Relaxed structures from a DFT study of Mo at the Σ7 (21-30)[0001] symmetric tilt grain boundary in hcp Ru

They can include metastable forms and reference structures, such as a clean host or a free molecule. Learned potentials proposed many of the starting structures, and made any amorphous part.

A slab (MoRu107, net moment 5.3 μB), relaxed in r2SCAN with the first 16 atoms held:
108
Lattice="4.2623 7.1544 0 -4.2623 7.1544 0 0 0 36.46" pbc="T T F"
Ru 1.067 2.347 16.278
Ru 1.067 9.502 16.278
Ru -1.064 6.462 17.182
Ru 3.198 6.462 17.182
Ru 1.067 4.999 17.436
Ru 1.067 12.153 17.436
Ru -1.064 8.826 17.639
Ru 3.198 8.826 17.639
Ru 1.067 2.718 18.807
Ru -1.064 4.32 18.838
Ru 1.067 9.873 18.807
Ru -1.064 11.473 18.838
Ru -3.195 7.293 19.244
Ru 1.067 7.293 19.244
Ru -1.064 8.841 20.022
Ru 3.198 8.842 20.022
Ru -1.064 4.431 6.491
Ru -1.064 11.579 6.478
Ru 1.059 2.884 6.756
Ru 1.075 10.039 6.756
Ru -1.064 6.933 7.317
Ru 3.198 6.944 7.308
Ru -3.194 5.441 7.558
Ru 1.066 5.441 7.558
Ru -1.064 2.34 8.132
Ru -1.064 9.496 8.122
Ru -3.197 8 8.425
Ru 1.069 8 8.425
Ru -1.064 4.935 9.021
Mo -1.064 12.09 9.007
Ru 1.061 3.405 9.3
Ru 1.073 10.559 9.3
Ru -1.064 7.477 9.887
Ru 3.198 7.479 9.886
Ru -3.192 5.955 10.221
Ru 1.063 5.955 10.221
Ru -1.064 2.886 10.809
Ru -1.064 10.027 10.807
Ru -3.195 8.495 11.064
Ru 1.066 8.495 11.064
Ru -1.064 5.427 11.726
Ru 3.198 5.434 11.734
Ru 1.07 3.91 11.988
Ru 1.063 11.065 11.988
Ru -1.064 7.973 12.537
Ru 3.198 7.978 12.537
Ru -3.196 6.453 12.909
Ru 1.067 6.453 12.909
Ru -1.064 3.387 13.448
Ru -1.064 10.538 13.45
Ru 1.067 1.851 13.681
Ru 1.067 9.006 13.681
Ru -1.064 5.929 14.389
Ru 3.198 5.93 14.392
Ru 1.067 4.403 14.684
Ru 1.067 11.558 14.684
Ru -1.064 8.485 15.117
Ru 3.198 8.49 15.116
Ru -3.196 6.971 15.551
Ru 1.067 6.971 15.551
Ru -1.064 3.915 16.169
Ru -1.064 11.07 16.169
Ru 1.067 4.814 20.317
Ru 1.067 11.969 20.317
Ru -1.064 6.302 20.596
Ru 3.198 6.302 20.597
Ru 1.067 2.236 21.374
Ru 1.067 9.39 21.374
Ru -1.064 3.785 21.547
Ru -1.064 10.939 21.547
Ru -3.195 6.845 22.092
Ru 1.067 6.845 22.091
Ru -1.064 8.362 22.531
Ru 3.198 8.362 22.531
Ru 1.067 4.296 23.026
Ru 1.067 11.45 23.026
Ru -1.064 5.835 23.305
Ru 3.198 5.835 23.305
Ru -3.195 8.877 23.977
Ru 1.067 8.877 23.977
Ru -1.064 3.266 24.227
Ru -1.064 10.42 24.227
Ru -3.195 6.338 24.78
Ru 1.067 6.338 24.78
Ru -1.064 7.86 25.15
Ru 3.198 7.86 25.15
Ru 1.067 3.783 25.695
Ru 1.067 10.938 25.695
Ru -1.064 5.309 25.962
Ru -1.064 12.463 25.962
Ru -3.195 8.409 26.614
Ru 1.067 8.409 26.614
Ru -1.064 2.785 26.909
Ru -1.064 9.939 26.909
Ru -3.195 5.826 27.438
Ru 1.067 5.826 27.438
Ru -1.064 7.34 27.795
Ru 3.198 7.34 27.794
Ru 1.067 3.287 28.35
Ru 1.067 10.441 28.35
Ru -1.064 4.813 28.643
Ru -1.064 11.967 28.643
Ru -3.195 7.732 29.194
Ru 1.067 7.732 29.194
Ru -1.064 2.22 29.443
Ru -1.064 9.374 29.443
Ru -3.195 5.501 29.958
Ru 1.066 5.501 29.958

A slab (MoRu107, net moment 5.2 μB), relaxed in r2SCAN with the first 16 atoms held:
108
Lattice="4.2623 7.1544 0 -4.2623 7.1544 0 0 0 36.46" pbc="T T F"
Ru 1.067 2.347 16.278
Ru 1.067 9.502 16.278
Ru -1.064 6.462 17.182
Ru 3.198 6.462 17.182
Ru 1.067 4.999 17.436
Ru 1.067 12.153 17.436
Ru -1.064 8.826 17.639
Ru 3.198 8.826 17.639
Ru 1.067 2.718 18.807
Ru -1.064 4.32 18.838
Ru 1.067 9.873 18.807
Ru -1.064 11.473 18.838
Ru -3.195 7.293 19.244
Ru 1.067 7.293 19.244
Ru -1.064 8.841 20.022
Ru 3.198 8.842 20.022
Ru -1.064 4.442 6.504
Ru -1.064 11.597 6.504
Ru 1.067 2.882 6.757
Ru 1.067 10.036 6.757
Ru -1.064 6.93 7.323
Ru 3.198 6.93 7.323
Ru -3.196 5.443 7.581
Ru 1.067 5.443 7.581
Ru -1.064 2.341 8.143
Ru -1.064 9.495 8.143
Ru -3.196 8.003 8.432
Ru 1.067 8.003 8.433
Ru -1.064 4.934 9.028
Ru -1.064 12.088 9.028
Ru 1.067 3.41 9.304
Ru 1.067 10.564 9.304
Ru -1.064 7.469 9.899
Ru 3.198 7.469 9.899
Ru -3.195 5.951 10.222
Ru 1.067 5.951 10.222
Ru -1.064 2.875 10.799
Ru -1.064 10.029 10.799
Ru -3.195 8.493 11.066
Ru 1.067 8.493 11.066
Ru -1.064 5.438 11.723
Ru 3.198 5.438 11.723
Ru 1.067 3.908 11.991
Ru 1.067 11.062 11.99
Ru -1.064 7.978 12.538
Ru 3.198 7.978 12.538
Ru -3.195 6.455 12.911
Ru 1.067 6.455 12.911
Ru -1.064 3.386 13.45
Ru -1.064 10.541 13.45
Ru 1.067 1.853 13.683
Ru 1.067 9.008 13.683
Ru -1.064 5.928 14.391
Ru 3.198 5.928 14.391
Ru 1.067 4.403 14.684
Ru 1.067 11.557 14.684
Ru -1.064 8.488 15.117
Ru 3.198 8.488 15.117
Ru -3.195 6.971 15.552
Ru 1.067 6.971 15.552
Ru -1.064 3.916 16.168
Ru -1.064 11.07 16.168
Ru 1.066 4.814 20.316
Ru 1.067 11.969 20.316
Ru -1.064 6.301 20.59
Ru 3.198 6.301 20.593
Ru 1.067 2.238 21.372
Ru 1.067 9.392 21.372
Ru -1.064 3.784 21.547
Ru -1.064 10.94 21.546
Ru -3.195 6.845 22.09
Ru 1.066 6.845 22.09
Ru -1.064 8.365 22.526
Ru 3.198 8.364 22.532
Ru 1.067 4.295 23.028
Ru 1.067 11.449 23.028
Ru -1.064 5.833 23.31
Ru 3.198 5.836 23.308
Ru -3.195 8.875 23.977
Ru 1.066 8.875 23.977
Ru -1.064 3.262 24.227
Ru -1.064 10.417 24.228
Ru -3.19 6.341 24.784
Ru 1.061 6.34 24.784
Ru -1.064 7.853 25.141
Ru 3.198 7.851 25.143
Ru 1.067 3.784 25.694
Ru 1.067 10.938 25.694
Ru -1.064 12.467 25.949
Ru -1.064 5.31 25.961
Ru -3.195 8.41 26.613
Ru 1.067 8.41 26.613
Ru -1.064 2.788 26.916
Ru -1.064 9.949 26.917
Ru -3.211 5.812 27.448
Ru 1.082 5.811 27.448
Ru 3.198 7.332 27.781
Mo -1.064 7.37 27.861
Ru 1.073 3.28 28.353
Ru 1.061 10.435 28.353
Ru -1.064 4.792 28.644
Ru -1.064 11.974 28.657
Ru -3.214 7.739 29.221
Ru 1.085 7.739 29.221
Ru -1.064 2.222 29.436
Ru -1.064 9.376 29.465
Ru -3.194 5.488 29.961
Ru 1.064 5.488 29.961

A slab (MoRu107, net moment 6.3 μB), relaxed in r2SCAN with the first 16 atoms held:
108
Lattice="4.2623 7.1544 0 -4.2623 7.1544 0 0 0 36.46" pbc="T T F"
Ru 1.067 2.347 16.278
Ru 1.067 9.502 16.278
Ru -1.064 6.462 17.182
Ru 3.198 6.462 17.182
Ru 1.067 4.999 17.436
Ru 1.067 12.153 17.436
Ru -1.064 8.826 17.639
Ru 3.198 8.826 17.639
Ru 1.067 2.718 18.807
Ru -1.064 4.32 18.838
Ru 1.067 9.873 18.807
Ru -1.064 11.473 18.838
Ru -3.195 7.293 19.244
Ru 1.067 7.293 19.244
Ru -1.064 8.841 20.022
Ru 3.198 8.842 20.022
Ru -1.064 4.427 6.497
Ru -1.064 11.581 6.476
Ru 1.077 2.892 6.757
Ru 1.057 10.046 6.757
Ru -1.064 6.926 7.322
Mo 3.198 6.946 7.297
Ru -3.202 5.446 7.584
Ru 1.073 5.446 7.584
Ru -1.064 2.365 8.124
Ru -1.064 9.498 8.146
Ru -3.208 8.005 8.424
Ru 1.08 8.005 8.424
Ru -1.064 4.944 9.039
Ru -1.064 12.092 9.035
Ru 1.069 3.409 9.306
Ru 1.065 10.564 9.306
Ru -1.064 7.46 9.893
Ru 3.198 7.458 9.891
Ru -3.196 5.952 10.217
Ru 1.067 5.952 10.217
Ru -1.064 2.875 10.8
Ru -1.064 10.024 10.803
Ru -3.199 8.491 11.068
Ru 1.071 8.491 11.068
Ru -1.064 5.44 11.722
Ru 3.198 5.44 11.716
Ru 1.069 3.908 11.989
Ru 1.065 11.063 11.989
Ru -1.064 7.981 12.535
Ru 3.198 7.981 12.549
Ru -3.196 6.456 12.912
Ru 1.067 6.456 12.912
Ru -1.064 3.388 13.45
Ru -1.064 10.541 13.451
Ru 1.068 1.855 13.683
Ru 1.066 9.009 13.683
Ru -1.064 5.928 14.392
Ru 3.198 5.928 14.394
Ru 1.068 4.403 14.685
Ru 1.066 11.558 14.685
Ru -1.064 8.488 15.115
Ru 3.198 8.488 15.113
Ru -3.194 6.97 15.551
Ru 1.065 6.971 15.551
Ru -1.064 3.916 16.167
Ru -1.064 11.07 16.167
Ru 1.067 4.814 20.317
Ru 1.067 11.969 20.317
Ru -1.064 6.302 20.596
Ru 3.198 6.302 20.596
Ru 1.067 2.236 21.374
Ru 1.067 9.39 21.374
Ru -1.064 3.785 21.547
Ru -1.064 10.939 21.547
Ru -3.195 6.845 22.091
Ru 1.067 6.845 22.091
Ru -1.064 8.362 22.531
Ru 3.198 8.363 22.531
Ru 1.067 4.296 23.026
Ru 1.067 11.45 23.026
Ru -1.064 5.835 23.305
Ru 3.198 5.835 23.305
Ru -3.196 8.877 23.977
Ru 1.067 8.877 23.977
Ru -1.064 3.266 24.227
Ru -1.064 10.42 24.227
Ru -3.195 6.339 24.78
Ru 1.067 6.339 24.78
Ru -1.064 7.86 25.15
Ru 3.198 7.86 25.15
Ru 1.067 3.784 25.695
Ru 1.067 10.938 25.695
Ru -1.064 5.309 25.962
Ru -1.064 12.464 25.962
Ru -3.195 8.409 26.614
Ru 1.067 8.409 26.614
Ru -1.064 2.785 26.909
Ru -1.064 9.939 26.909
Ru -3.195 5.826 27.438
Ru 1.067 5.826 27.438
Ru -1.064 7.34 27.794
Ru 3.198 7.34 27.794
Ru 1.067 3.287 28.35
Ru 1.067 10.441 28.35
Ru -1.064 4.813 28.643
Ru -1.064 11.968 28.643
Ru -3.195 7.732 29.194
Ru 1.067 7.732 29.194
Ru -1.064 2.22 29.444
Ru -1.064 9.374 29.444
Ru -3.195 5.502 29.959
Ru 1.067 5.501 29.959

A slab (MoRu107, net moment 5.1 μB), relaxed in r2SCAN with the first 16 atoms held:
108
Lattice="4.2623 7.1544 0 -4.2623 7.1544 0 0 0 36.46" pbc="T T F"
Ru 1.067 2.347 16.278
Ru 1.067 9.502 16.278
Ru -1.064 6.462 17.182
Ru 3.198 6.462 17.182
Ru 1.067 4.999 17.436
Ru 1.067 12.153 17.436
Ru -1.064 8.826 17.639
Ru 3.198 8.826 17.639
Ru 1.067 2.718 18.807
Ru -1.064 4.32 18.838
Ru 1.067 9.873 18.807
Ru -1.064 11.473 18.838
Ru -3.195 7.293 19.244
Ru 1.067 7.293 19.244
Ru -1.064 8.841 20.022
Ru 3.198 8.842 20.022
Ru -1.064 4.442 6.503
Ru -1.064 11.597 6.503
Ru 1.067 2.882 6.757
Ru 1.067 10.037 6.757
Ru -1.064 6.93 7.323
Ru 3.198 6.93 7.323
Ru -3.195 5.443 7.581
Ru 1.067 5.443 7.581
Ru -1.064 2.341 8.143
Ru -1.064 9.495 8.143
Ru -3.195 8.003 8.432
Ru 1.067 8.003 8.432
Ru -1.064 4.934 9.028
Ru -1.064 12.088 9.028
Ru 1.067 3.41 9.304
Ru 1.067 10.564 9.304
Ru -1.064 7.469 9.899
Ru 3.198 7.469 9.899
Ru -3.195 5.951 10.221
Ru 1.067 5.951 10.221
Ru -1.064 2.875 10.799
Ru -1.064 10.03 10.799
Ru -3.195 8.494 11.066
Ru 1.067 8.494 11.066
Ru -1.064 5.438 11.723
Ru 3.198 5.438 11.723
Ru 1.067 3.908 11.99
Ru 1.067 11.062 11.99
Ru -1.064 7.978 12.538
Ru 3.198 7.978 12.538
Ru -3.195 6.455 12.91
Ru 1.067 6.455 12.91
Ru -1.064 3.386 13.449
Ru -1.064 10.541 13.449
Ru 1.067 1.853 13.683
Ru 1.067 9.008 13.683
Ru -1.064 5.928 14.39
Ru 3.198 5.928 14.39
Ru 1.067 4.403 14.684
Ru 1.067 11.557 14.684
Ru -1.064 8.488 15.117
Ru 3.198 8.488 15.116
Ru -3.195 6.971 15.552
Ru 1.067 6.971 15.552
Ru -1.064 3.916 16.168
Ru -1.064 11.07 16.167
Ru 1.067 4.814 20.318
Ru 1.067 11.97 20.316
Ru -1.064 6.301 20.595
Ru 3.198 6.301 20.595
Ru 1.067 2.235 21.377
Ru 1.067 9.389 21.374
Ru -1.065 3.784 21.547
Ru -1.063 10.938 21.547
Ru -3.195 6.844 22.089
Ru 1.067 6.842 22.093
Ru -1.062 8.36 22.531
Ru 3.196 8.36 22.531
Ru 1.067 4.298 23.024
Ru 1.067 11.45 23.026
Ru -1.064 5.835 23.307
Ru 3.199 5.835 23.307
Ru -3.195 8.878 23.97
Ru 1.067 8.878 23.98
Ru -1.062 3.263 24.222
Ru -1.066 10.418 24.222
Ru -3.195 6.339 24.785
Ru 1.067 6.341 24.781
Ru -1.067 7.86 25.151
Ru 3.201 7.86 25.151
Ru 1.067 3.783 25.695
Ru 1.067 10.93 25.69
Ru -1.064 5.306 25.964
Ru -1.064 12.46 25.964
Ru -3.195 8.416 26.618
Ru 1.067 8.413 26.623
Ru -1.062 2.785 26.915
Ru -1.066 9.94 26.915
Ru -3.195 5.796 27.426
Ru 1.067 5.818 27.443
Ru -1.078 7.34 27.796
Ru 3.212 7.34 27.796
Ru 1.067 10.433 28.339
Ru 1.067 3.293 28.354
Ru -1.071 4.818 28.639
Ru -1.057 11.972 28.639
Ru 1.067 7.726 29.198
Mo -3.195 7.75 29.229
Ru -1.079 2.228 29.46
Ru -1.049 9.382 29.459
Ru -3.195 5.536 29.988
Ru 1.067 5.492 29.962

A slab (MoRu107, net moment 4.9 μB), relaxed in r2SCAN with the first 16 atoms held:
108
Lattice="4.2623 7.1544 0 -4.2623 7.1544 0 0 0 36.46" pbc="T T F"
Ru 1.067 2.347 16.278
Ru 1.067 9.502 16.278
Ru -1.064 6.462 17.182
Ru 3.198 6.462 17.182
Ru 1.067 4.999 17.436
Ru 1.067 12.153 17.436
Ru -1.064 8.826 17.639
Ru 3.198 8.826 17.639
Ru 1.067 2.718 18.807
Ru -1.064 4.32 18.838
Ru 1.067 9.873 18.807
Ru -1.064 11.473 18.838
Ru -3.195 7.293 19.244
Ru 1.067 7.293 19.244
Ru -1.064 8.841 20.022
Ru 3.198 8.842 20.022
Ru -1.064 4.442 6.507
Ru -1.064 11.6 6.482
Ru 1.065 2.88 6.726
Ru 1.069 10.034 6.726
Ru -1.064 6.914 7.314
Ru 3.198 6.937 7.32
Ru -3.195 5.439 7.574
Ru 1.067 5.439 7.574
Ru -1.064 2.338 8.145
Mo -1.064 9.546 8.091
Ru -3.201 7.997 8.434
Ru 1.073 7.997 8.434
Ru -1.064 4.938 9.022
Ru -1.064 12.099 9.024
Ru 1.066 3.413 9.303
Ru 1.068 10.567 9.303
Ru -1.064 7.47 9.91
Ru 3.198 7.479 9.903
Ru -3.195 5.953 10.22
Ru 1.066 5.953 10.22
Ru -1.064 2.869 10.801
Ru -1.064 10.021 10.8
Ru -3.192 8.495 11.062
Ru 1.063 8.495 11.062
Ru -1.064 5.437 11.722
Ru 3.198 5.438 11.72
Ru 1.069 3.906 11.988
Ru 1.065 11.06 11.988
Ru -1.064 7.979 12.534
Ru 3.198 7.979 12.538
Ru -3.196 6.454 12.908
Ru 1.068 6.454 12.908
Ru -1.064 3.388 13.449
Ru -1.064 10.545 13.458
Ru 1.068 1.855 13.684
Ru 1.066 9.01 13.684
Ru -1.064 5.928 14.39
Ru 3.198 5.929 14.392
Ru 1.067 4.404 14.684
Ru 1.067 11.559 14.684
Ru -1.064 8.486 15.118
Ru 3.198 8.487 15.116
Ru -3.194 6.97 15.552
Ru 1.066 6.971 15.552
Ru -1.064 3.916 16.165
Ru -1.064 11.07 16.162
Ru 1.067 4.814 20.316
Ru 1.067 11.969 20.316
Ru -1.064 6.302 20.596
Ru 3.198 6.302 20.596
Ru 1.067 2.236 21.374
Ru 1.067 9.39 21.374
Ru -1.064 3.785 21.547
Ru -1.064 10.939 21.547
Ru -3.196 6.845 22.091
Ru 1.067 6.845 22.091
Ru -1.064 8.362 22.531
Ru 3.198 8.363 22.531
Ru 1.067 4.296 23.026
Ru 1.067 11.45 23.026
Ru -1.064 5.835 23.305
Ru 3.198 5.835 23.305
Ru -3.196 8.877 23.977
Ru 1.067 8.877 23.977
Ru -1.064 3.266 24.227
Ru -1.064 10.42 24.227
Ru -3.195 6.339 24.78
Ru 1.067 6.339 24.78
Ru -1.064 7.86 25.15
Ru 3.198 7.86 25.15
Ru 1.067 3.784 25.695
Ru 1.067 10.938 25.695
Ru -1.064 5.309 25.961
Ru -1.064 12.464 25.962
Ru -3.195 8.409 26.614
Ru 1.067 8.409 26.614
Ru -1.064 2.785 26.909
Ru -1.064 9.939 26.909
Ru -3.195 5.826 27.437
Ru 1.067 5.826 27.437
Ru -1.064 7.34 27.794
Ru 3.198 7.34 27.794
Ru 1.067 3.287 28.35
Ru 1.067 10.442 28.35
Ru -1.064 4.813 28.643
Ru -1.064 11.968 28.643
Ru -3.195 7.732 29.194
Ru 1.067 7.732 29.194
Ru -1.064 2.22 29.443
Ru -1.064 9.374 29.443
Ru -3.195 5.501 29.958
Ru 1.067 5.501 29.958
